Relaxed structures: Pt(111) on CaO(001) (rock salt structure)

The metal film is strained to fit the substrate, and the learned potential PET-MAD placed it. DFT then relaxed the substrate's upper half and the film's two nearest planes, with the rest of the film rigid.

The substrate's slab alone (32 Ca and 32 O atoms), relaxed in r2SCAN+rVV10:
64
Lattice="3.3798 3.3798 0 -13.5192 13.5192 0 0 0 28.0008" pbc="T T F"
Ca -1.69 1.689 5.5
Ca 1.69 1.689 5.5
O 0 3.379 5.522
O 3.38 3.379 5.522
Ca -5.07 5.069 5.5
Ca -1.69 5.069 5.5
O -3.38 6.759 5.522
O 0 6.759 5.522
Ca -8.449 8.449 5.5
Ca -5.07 8.449 5.5
O -6.76 10.139 5.522
O -3.38 10.139 5.522
Ca -11.829 11.829 5.5
Ca -8.45 11.829 5.5
O -10.139 13.518 5.522
O -6.76 13.518 5.522
Ca 0 0 7.859
O -1.69 1.69 7.859
O 1.69 1.69 7.859
Ca -3.38 3.38 7.859
Ca 0 3.38 7.859
O -5.07 5.07 7.859
O -1.69 5.07 7.859
Ca -6.76 6.76 7.859
Ca -3.38 6.76 7.859
O -8.45 8.45 7.859
O -5.07 8.45 7.859
Ca -10.139 10.139 7.859
Ca -6.76 10.139 7.859
O -11.829 11.829 7.859
O -8.45 11.829 7.859
Ca -10.139 13.519 7.859
O 0 0 10.268
Ca -1.69 1.69 10.257
Ca 1.69 1.69 10.257
O -3.38 3.38 10.268
O 0 3.38 10.268
Ca -5.07 5.07 10.257
Ca -1.69 5.07 10.257
O -6.76 6.759 10.268
O -3.38 6.759 10.268
Ca -8.45 8.449 10.257
Ca -5.07 8.449 10.257
O -10.139 10.139 10.268
O -6.76 10.139 10.268
Ca -11.829 11.829 10.257
Ca -8.45 11.829 10.257
O -10.139 13.519 10.268
Ca 0 0 12.62
O -1.69 1.69 12.596
O 1.69 1.69 12.596
Ca -3.38 3.38 12.62
Ca 0 3.38 12.62
O -5.07 5.069 12.596
O -1.69 5.069 12.596
Ca -6.76 6.759 12.62
Ca -3.38 6.759 12.62
O -8.45 8.449 12.596
O -5.07 8.449 12.596
Ca -10.139 10.139 12.62
Ca -6.76 10.139 12.62
O -11.829 11.829 12.596
O -8.45 11.829 12.596
Ca -10.139 13.519 12.62

The strained film alone (56 Pt atoms), relaxed in r2SCAN+rVV10:
56
Lattice="3.3798 3.3798 0 -13.5192 13.5192 0 0 0 28.0008" pbc="T T F"
Pt -0.874 2.18 14.67
Pt 1.782 2.905 14.67
Pt -2.805 4.112 14.67
Pt -0.149 4.836 14.67
Pt -4.736 6.043 14.67
Pt -2.081 6.767 14.67
Pt -6.667 7.974 14.67
Pt -4.012 8.699 14.67
Pt -8.599 9.906 14.67
Pt -5.943 10.63 14.67
Pt -10.53 11.837 14.67
Pt -7.874 12.561 14.67
Pt -12.461 13.768 14.67
Pt -9.806 14.492 14.67
Pt -0.469 0.653 16.965
Pt -2.4 2.585 16.965
Pt 0.255 3.309 16.965
Pt -4.331 4.516 16.965
Pt -1.676 5.24 16.965
Pt -6.263 6.447 16.965
Pt -3.607 7.172 16.965
Pt -8.194 8.379 16.965
Pt -5.538 9.103 16.965
Pt -10.125 10.31 16.965
Pt -7.47 11.034 16.965
Pt -12.057 12.241 16.965
Pt -9.401 12.966 16.965
Pt -11.332 14.897 16.965
Pt 0.667 1.788 19.236
Pt -1.264 3.719 19.236
Pt 1.391 4.444 19.236
Pt -3.196 5.651 19.236
Pt -0.54 6.375 19.236
Pt -5.127 7.582 19.236
Pt -2.471 8.306 19.236
Pt -7.058 9.513 19.236
Pt -4.403 10.238 19.236
Pt -8.99 11.445 19.236
Pt -6.334 12.169 19.236
Pt -10.921 13.376 19.236
Pt -8.265 14.1 19.236
Pt -10.197 16.031 19.236
Pt -0.862 2.19 21.503
Pt 1.794 2.915 21.503
Pt -2.793 4.122 21.503
Pt -0.138 4.846 21.503
Pt -4.725 6.053 21.503
Pt -2.069 6.777 21.503
Pt -6.656 7.984 21.503
Pt -4 8.708 21.503
Pt -8.587 9.916 21.503
Pt -5.932 10.64 21.503
Pt -10.518 11.847 21.503
Pt -7.863 12.571 21.503
Pt -12.45 13.778 21.503
Pt -9.794 14.502 21.503
